Relaxed point defects in CaTe3Sn2 (I4/mmm)

Each is one defect in a periodic cell, named by the atoms that it adds and removes. Nearby atoms may have rearranged, and its site needn't be the most stable one. Unless it was free, the lattice is the bulk crystal's, which may come from another functional.

One Ca vacancy (Ca9Sn20Te30), relaxed in r2SCAN:
59
Lattice="6.7612 2.2537 9.6204 6.7612 -6.7612 -9.6204 -2.2537 20.2835 9.6204" pbc="T T T"
Te 6.771 -2.261 -6.397
Te 9.013 -4.506 -3.226
Sn 6.732 -2.276 -3.181
Te 4.501 -0.002 -3.221
Te 4.516 4.501 -3.197
Sn 6.732 2.298 -3.116
Te 11.24 -2.232 -0.001
Ca 4.473 0 0.006
Ca 9.017 -0.003 0.009
Te 6.767 2.249 -0.045
Te 2.276 2.268 0.009
Ca 4.504 4.491 0.012
Te 2.255 6.758 0.001
Te 6.756 6.758 0.004
Ca 4.507 9.057 0
Sn 11.292 -2.272 3.092
Sn 2.268 2.226 3.099
Sn 2.273 11.264 3.083
Sn 6.796 11.279 3.106
Te 9.011 0.008 3.242
Sn 11.293 2.259 3.192
Te 4.502 4.515 3.246
Te 9.024 4.506 3.23
Sn 6.777 6.738 3.183
Sn 2.283 6.752 3.191
Te 4.507 9.013 3.224
Te 9.013 9.019 3.233
Te 4.501 13.529 3.228
Sn 6.795 2.239 3.395
Sn 4.469 13.546 6.224
Te 6.771 2.245 6.392
Te 2.26 6.754 6.389
Te 6.764 6.756 6.398
Sn 4.488 9.026 6.437
Sn 8.976 9.034 6.429
Te 2.248 11.263 6.391
Te 6.772 11.258 6.376
Sn -0.03 13.504 6.428
Te 2.263 15.764 6.38
Sn 4.464 4.508 6.505
Sn 8.991 4.499 6.538
Sn 8.995 13.536 6.523
Sn -0.032 18.059 6.521
Ca 6.765 6.711 9.621
Te 4.515 9.011 9.618
Ca 2.255 11.265 9.62
Ca 6.766 11.279 9.609
Te 8.997 13.501 9.613
Ca 2.253 15.775 9.612
Ca 6.8 15.769 9.615
Te 0.028 18.003 9.621
Te 4.51 18.027 9.621
Te 4.503 13.522 9.667
Sn 4.531 13.487 12.735
Te 6.758 11.271 12.819
Te 6.771 15.771 12.843
Sn 4.528 18.038 12.804
Te 2.258 20.275 12.846
Te 4.501 18.031 16.017
